Relaxed structures from a DFT study of Ge on Zr's site in HfZrO4 (P21)

They can include metastable forms and reference structures, such as a clean host or a free molecule. Learned potentials proposed many of the starting structures, and made any amorphous part.

A periodic cell (GeHf16O64Zr15, charge +2), relaxed in DD-RSH-CAM:
96
Lattice="-0.0046 0 10.5321 10.0993 0 5.2652 -0.0023 10.1551 5.266" pbc="T T T"
O 2.214 0.722 1.889
Ge 1.411 2.262 2.39
O 0.323 3.783 2.788
O 2.788 3.062 3.319
O 0.312 1.359 3.72
O 5.246 1.24 3.823
O 0.137 6.364 3.846
O 0.1 3.848 4.184
O 7.881 0.657 4.465
O 2.8 5.832 4.495
O 2.909 0.665 4.558
Hf 3.825 2.475 5.087
Hf 1.218 5.149 5.528
O 2.244 3.358 6.019
O 7.383 3.399 6.029
O 2.191 8.408 5.965
O 10.055 1.517 6.441
O 4.849 6.34 6.422
O 4.903 1.261 6.456
O 4.927 3.795 6.712
O 2.225 0.794 7.132
O 7.327 0.827 7.086
O 7.194 5.869 7.131
O 2.207 5.891 7.173
Zr 1.198 2.5 7.71
Zr 6.246 2.537 7.734
Zr 6.215 7.622 7.713
Zr 1.174 7.677 7.729
Zr 8.955 0.063 8.038
Zr 3.88 5.072 8.039
Zr 8.766 5.17 8.128
Zr 3.902 10.124 8.063
O 7.912 8.324 8.588
O 2.858 8.362 8.613
O 7.881 3.334 8.653
O 2.734 3.368 8.716
O 0.118 1.255 9.014
O 5.206 1.272 9.091
O 5.206 6.333 9.07
O 0.181 6.358 9.093
O 5.166 3.798 9.342
O 0.165 8.922 9.31
O 5.229 8.867 9.321
O 0.012 3.828 9.547
O 7.91 0.776 9.749
O 2.814 0.792 9.764
O 2.858 5.848 9.787
O 7.844 5.881 9.805
Hf 3.823 2.525 10.366
Hf 8.842 2.474 10.391
Hf 3.878 7.607 10.363
Hf 8.922 7.651 10.358
Hf 1.162 0.022 10.629
Hf 1.262 5.08 10.649
Hf 6.189 5.065 10.696
Hf 1.222 10.113 10.661
Hf 6.211 10.111 10.7
O 7.221 3.292 11.245
O 2.217 8.362 11.249
O 7.254 8.369 11.257
O 2.04 3.228 11.375
O 9.94 1.217 11.648
O 4.858 1.255 11.702
O 4.873 6.332 11.709
O 9.917 6.405 11.743
O 4.814 3.788 11.941
O 9.929 8.999 11.922
O 9.946 3.808 11.995
O 4.899 8.871 11.964
O 7.258 0.779 12.374
O 2.224 5.844 12.391
O 7.239 5.8 12.424
Zr 6.179 2.517 12.969
Zr 1.201 7.564 13.008
Zr 6.264 7.583 13.011
Zr 3.823 5.042 13.31
Zr 3.876 10.141 13.301
Zr 8.89 5.073 13.362
O 7.827 3.282 13.867
O 2.829 8.383 13.876
O 7.918 8.408 13.876
O 5.166 6.324 14.333
O 5.132 3.784 14.607
O 0.16 8.904 14.578
O 5.205 8.876 14.595
O 7.821 5.897 15.019
Hf 8.779 2.393 15.518
Hf 3.843 7.61 15.606
Hf 8.911 7.589 15.605
Hf 6.193 5.069 15.931
Hf 6.221 10.135 15.941
O 7.278 8.412 16.512
O 9.879 6.135 16.966
O 9.947 8.78 17.197
O 4.887 8.882 17.202
Zr 8.899 10.078 18.496

A periodic cell (GeHf16O64Zr15), relaxed in DD-RSH-CAM:
96
Lattice="-0.0046 0 10.5321 10.0993 0 5.2652 -0.0023 10.1551 5.266" pbc="T T T"
O 2.202 0.817 1.905
Ge 1.311 2.403 2.307
O 2.634 3.211 3.314
O 0.255 1.491 3.64
O 5.208 1.242 3.789
O 0.154 6.393 3.821
O 2.873 0.703 4.533
O 7.871 0.753 4.497
O 2.82 5.827 4.539
Hf 3.799 2.484 5.078
Hf 1.168 5.077 5.474
O 2.213 3.31 6.009
O 7.306 3.34 6.009
O 2.239 8.413 6.003
O 4.88 1.261 6.422
O 9.991 1.275 6.386
O 4.877 6.336 6.438
O 4.891 3.8 6.719
O 7.285 0.787 7.118
O 2.225 0.754 7.154
O 7.234 5.81 7.17
O 2.201 5.858 7.197
Zr 6.231 2.541 7.728
Zr 1.174 7.621 7.735
Zr 6.257 7.57 7.736
Zr 1.201 2.514 7.754
Zr 8.964 0.07 8.017
Zr 3.875 10.115 8.039
Zr 8.938 5.031 8.107
Zr 3.848 5.061 8.069
O 7.85 3.292 8.642
O 2.845 8.353 8.625
O 7.895 8.392 8.616
O 2.825 3.298 8.66
O 0.136 1.263 9.04
O 5.23 1.249 9.072
O 5.179 6.336 9.084
O 0.153 6.374 9.098
O 5.206 8.867 9.347
O 0.172 8.964 9.32
O 5.202 3.795 9.36
O 0.093 3.812 9.48
O 10.024 4.002 9.604
O 7.95 0.746 9.764
O 2.843 0.756 9.779
O 2.825 5.801 9.842
O 7.832 5.903 9.786
Hf 3.881 2.5 10.369
Hf 8.903 2.545 10.377
Hf 3.861 7.58 10.369
Hf 8.91 7.611 10.354
Hf 6.228 5.069 10.697
Hf 1.222 10.136 10.683
Hf 6.221 10.125 10.685
Hf 1.191 5.012 10.77
O 2.201 3.199 11.287
O 7.258 3.321 11.273
O 2.215 8.381 11.257
O 7.258 8.382 11.255
O 9.968 1.256 11.648
O 4.9 1.235 11.688
O 4.876 6.326 11.717
O 9.914 6.358 11.726
O 9.946 8.903 11.949
O 4.86 3.78 11.982
O 4.898 8.869 11.976
O 9.965 3.796 12.12
O 0.057 3.715 12.246
O 7.277 0.78 12.387
O 2.208 5.848 12.442
O 7.248 5.824 12.437
Zr 6.222 2.523 12.992
Zr 1.177 7.602 13.005
Zr 6.26 7.594 13.013
Zr 3.819 5.039 13.328
Zr 3.874 10.128 13.314
Zr 8.899 5.075 13.366
O 7.837 3.308 13.92
O 2.837 8.37 13.896
O 7.917 8.394 13.877
O 5.184 6.32 14.344
O 5.104 3.779 14.622
O 0.162 8.9 14.592
O 5.221 8.863 14.612
O 7.846 5.883 15.065
Hf 8.875 2.472 15.629
Hf 3.866 7.587 15.623
Hf 8.928 7.614 15.608
Hf 1.188 10.132 15.921
Hf 6.266 10.122 15.939
Hf 6.214 5.058 15.968
O 7.284 8.384 16.524
O 9.905 6.279 16.979
O 4.915 8.866 17.235
O 9.941 8.857 17.214
Zr 8.906 10.133 18.548

A periodic cell (GeHf16O64Zr15, charge -1, net moment 1 μB), relaxed in DD-RSH-CAM:
96
Lattice="-0.0046 0 10.5321 10.0993 0 5.2652 -0.0023 10.1551 5.266" pbc="T T T"
O 2.241 0.757 1.919
Ge 1.539 2.379 2.365
O 2.899 3.174 3.315
O 5.242 1.256 3.834
O 0.16 6.39 3.816
O 0.205 1.271 3.892
O 7.891 0.743 4.537
O 2.837 5.803 4.534
O 2.888 0.706 4.562
Hf 3.859 2.504 5.111
Hf 1.166 0.027 5.423
Hf 1.152 5.074 5.436
O 7.182 3.24 5.957
O 2.195 3.287 5.97
O 2.213 8.381 5.991
O 9.919 1.238 6.428
O 4.877 6.334 6.44
O 4.874 1.25 6.46
O 4.857 3.799 6.713
O 7.251 0.742 7.18
O 2.194 0.752 7.175
O 2.187 5.831 7.185
O 7.235 5.799 7.172
Zr 6.229 2.528 7.727
Zr 1.183 7.613 7.739
Zr 6.259 7.575 7.741
Zr 1.176 2.548 7.751
Zr 8.974 0.061 8.06
Zr 8.945 5.028 8.053
Zr 3.843 5.069 8.07
Zr 3.923 10.116 8.092
O 2.859 3.275 8.637
O 7.876 3.272 8.611
O 2.865 8.346 8.615
O 7.903 8.38 8.609
O 0.164 1.277 9.101
O 5.203 1.256 9.097
O 0.145 6.346 9.094
O 5.187 6.339 9.083
O 0.199 3.801 9.31
O 0.185 8.886 9.33
O 5.216 3.802 9.351
O 5.22 8.873 9.366
O 10.093 3.95 9.475
O 2.832 0.75 9.814
O 7.89 0.753 9.799
O 2.82 5.811 9.823
O 7.841 5.891 9.792
Hf 8.907 7.61 10.345
Hf 3.881 2.512 10.355
Hf 8.93 2.537 10.356
Hf 3.848 7.588 10.37
Hf 1.12 5.052 10.729
Hf 6.231 5.071 10.692
Hf 6.252 10.144 10.713
O 2.179 3.235 11.289
O 7.262 3.311 11.264
O 2.208 8.377 11.253
O 7.255 8.366 11.255
O 4.884 1.257 11.719
O 4.872 6.335 11.714
O 9.911 6.357 11.715
O 9.92 1.297 11.75
O 4.874 3.794 11.965
O 9.947 3.818 12.013
O 4.89 8.871 11.991
O 9.948 8.886 11.971
O 7.241 0.759 12.434
O 2.18 5.807 12.446
O 7.235 5.821 12.443
Zr 6.239 2.54 13.007
Zr 1.165 7.634 12.986
Zr 6.25 7.612 13.015
Zr 8.906 0.023 13.331
Zr 3.848 5.067 13.314
Zr 8.908 5.072 13.33
Zr 3.849 10.137 13.325
O 7.892 3.301 13.9
O 2.848 8.352 13.89
O 7.91 8.381 13.879
O 5.196 6.339 14.347
O 5.182 3.805 14.609
O 0.161 8.907 14.599
O 5.211 8.875 14.628
O 7.87 5.85 15.074
Hf 3.856 7.589 15.63
Hf 8.916 7.625 15.612
Hf 8.935 2.557 15.664
Hf 1.146 10.147 15.949
Hf 6.225 5.046 15.967
Hf 6.24 10.135 15.964
O 7.26 8.369 16.519
O 9.954 6.417 16.98
O 9.73 3.931 17.054
O 9.93 8.926 17.222
O 4.905 8.864 17.254

A periodic cell (GeHf16O64Zr15, charge -2), relaxed in DD-RSH-CAM:
96
Lattice="-0.0046 0 10.5321 10.0993 0 5.2652 -0.0023 10.1551 5.266" pbc="T T T"
O 2.244 0.698 1.87
Ge 1.489 2.486 2.435
O 3.036 3.244 3.322
O 5.22 1.267 3.84
O 0.163 6.383 3.82
O 0.077 1.165 4.004
O 2.84 0.746 4.543
O 7.854 0.749 4.522
O 2.84 5.806 4.542
Hf 3.872 2.535 5.095
Hf 1.132 0.028 5.433
Hf 1.15 5.069 5.438
O 2.179 3.276 5.948
O 7.174 3.225 5.966
O 2.183 8.333 5.977
O 9.809 1.165 6.409
O 4.872 6.338 6.447
O 4.853 1.253 6.457
O 4.856 3.803 6.701
O 2.17 0.741 7.174
O 7.207 0.72 7.191
O 2.178 5.81 7.186
O 7.238 5.805 7.188
Zr 6.222 2.514 7.732
Zr 1.178 7.602 7.748
Zr 6.245 7.593 7.745
Zr 1.175 2.547 7.758
Zr 8.942 0.037 8.068
Zr 8.941 5.022 8.06
Zr 3.848 5.075 8.063
Zr 3.873 10.143 8.083
O 2.883 3.271 8.589
O 7.871 3.267 8.605
O 2.859 8.352 8.611
O 7.897 8.373 8.613
O 0.159 1.279 9.125
O 5.173 1.26 9.086
O 0.137 6.324 9.093
O 5.19 6.344 9.082
O 0.222 3.792 9.3
O 5.216 3.812 9.349
O 0.185 8.836 9.335
O 5.214 8.877 9.363
O 10.067 3.943 9.495
O 2.808 0.765 9.797
O 7.797 0.774 9.791
O 2.812 5.848 9.794
O 7.845 5.889 9.799
Hf 3.868 2.527 10.353
Hf 8.912 2.515 10.367
Hf 3.841 7.6 10.364
Hf 8.909 7.608 10.354
Hf 1.141 -0.001 10.724
Hf 1.136 5.058 10.719
Hf 6.233 5.073 10.697
Hf 6.23 10.149 10.713
O 2.257 3.355 11.213
O 7.266 3.314 11.274
O 2.2 8.38 11.252
O 7.252 8.371 11.256
O 4.873 1.277 11.721
O 9.905 6.341 11.717
O 4.88 6.351 11.701
O 9.889 1.301 11.801
O 4.913 3.819 11.968
O 9.952 3.815 12.019
O 4.875 8.875 11.987
O 9.939 8.854 11.988
O 7.222 0.749 12.44
O 2.187 5.833 12.447
O 7.234 5.828 12.451
Zr 6.236 2.547 13.018
Zr 1.158 7.639 12.989
Zr 6.235 7.619 13.01
Zr 8.897 0.033 13.347
Zr 3.857 5.067 13.316
Zr 8.908 5.06 13.325
Zr 3.83 10.147 13.324
O 7.919 3.283 13.893
O 2.842 8.356 13.89
O 7.896 8.369 13.887
O 5.198 6.35 14.351
O 5.273 3.818 14.613
O 0.147 8.907 14.607
O 5.195 8.882 14.624
O 7.877 5.835 15.084
Hf 3.845 7.589 15.628
Hf 8.907 7.61 15.622
Hf 8.932 2.553 15.666
Hf 6.235 5.052 15.98
Hf 6.204 10.141 15.97
O 7.24 8.362 16.518
O 9.69 3.962 17.009
O 9.957 6.43 16.99
O 9.913 8.931 17.225
O 4.873 8.87 17.253

A periodic cell (GeHf16O64Zr15, charge +1, net moment 1 μB), relaxed in DD-RSH-CAM:
96
Lattice="-0.0046 0 10.5321 10.0993 0 5.2652 -0.0023 10.1551 5.266" pbc="T T T"
O 2.173 0.775 1.902
Ge 1.116 2.292 2.185
O 2.459 3.223 3.194
O 0.192 1.48 3.601
O 5.214 1.261 3.815
O 0.167 6.393 3.834
O 2.875 0.74 4.525
O 2.835 5.83 4.515
Hf 3.896 2.446 5.178
Hf 1.171 5.095 5.463
O 2.225 3.304 5.898
O 7.271 3.314 6
O 2.236 8.387 6.005
O 10.007 1.275 6.351
O 4.88 6.324 6.447
O 4.912 1.242 6.453
O 4.887 3.775 6.739
O 2.258 0.779 7.14
O 7.294 0.78 7.129
O 7.235 5.806 7.172
O 2.205 5.852 7.195
Zr 1.197 2.507 7.735
Zr 1.172 7.62 7.745
Zr 6.26 7.573 7.745
Zr 6.248 2.534 7.761
Zr 8.932 0.028 8.031
Zr 8.943 5.04 8.112
Zr 3.85 5.067 8.081
Zr 3.868 10.124 8.053
O 7.852 3.306 8.646
O 2.843 8.362 8.638
O 7.892 8.398 8.628
O 2.814 3.3 8.656
O 0.137 1.268 9.01
O 5.227 1.25 9.093
O 5.186 6.339 9.098
O 0.163 6.373 9.114
O 0.178 8.959 9.33
O 5.2 3.799 9.375
O 5.206 8.876 9.354
O 0.104 3.814 9.462
O 10.05 3.988 9.575
O 2.843 0.755 9.783
O 7.933 0.751 9.77
O 2.83 5.8 9.845
O 7.841 5.903 9.789
Hf 3.882 2.499 10.366
Hf 8.905 2.548 10.369
Hf 3.864 7.588 10.368
Hf 8.92 7.611 10.356
Hf 6.24 5.071 10.699
Hf 1.243 10.131 10.684
Hf 6.252 10.11 10.685
Hf 1.186 5.02 10.767
O 2.194 3.175 11.342
O 7.254 3.324 11.273
O 2.233 8.397 11.271
O 7.274 8.385 11.27
O 9.985 1.256 11.622
O 4.883 1.247 11.712
O 4.878 6.334 11.741
O 9.913 6.361 11.737
O 9.948 8.901 11.947
O 4.837 3.791 12.003
O 4.912 8.867 11.984
O 9.979 3.8 12.103
O 7.273 0.798 12.397
O 7.248 5.829 12.444
O 2.221 5.863 12.432
Zr 6.215 2.532 12.994
Zr 1.187 7.606 13.008
Zr 6.279 7.612 13.018
Zr 3.883 5.155 13.31
Zr 3.883 10.12 13.328
Zr 8.911 5.086 13.362
O 7.826 3.329 13.923
O 2.846 8.374 13.91
O 7.927 8.387 13.895
O 5.217 6.348 14.358
O 5.038 3.8 14.624
O 0.164 8.894 14.581
O 5.227 8.873 14.624
O 7.883 0.753 15.03
O 7.859 5.874 15.076
Hf 8.857 2.498 15.598
Hf 3.878 7.592 15.645
Hf 8.935 7.612 15.631
Hf 1.207 10.089 15.898
Hf 6.225 5.053 15.978
Hf 6.263 10.13 15.961
O 7.289 8.393 16.54
O 9.918 6.281 16.995
O 4.91 8.864 17.245
O 9.951 8.856 17.218
O 10.071 3.694 17.44
Zr 8.905 10.132 18.537
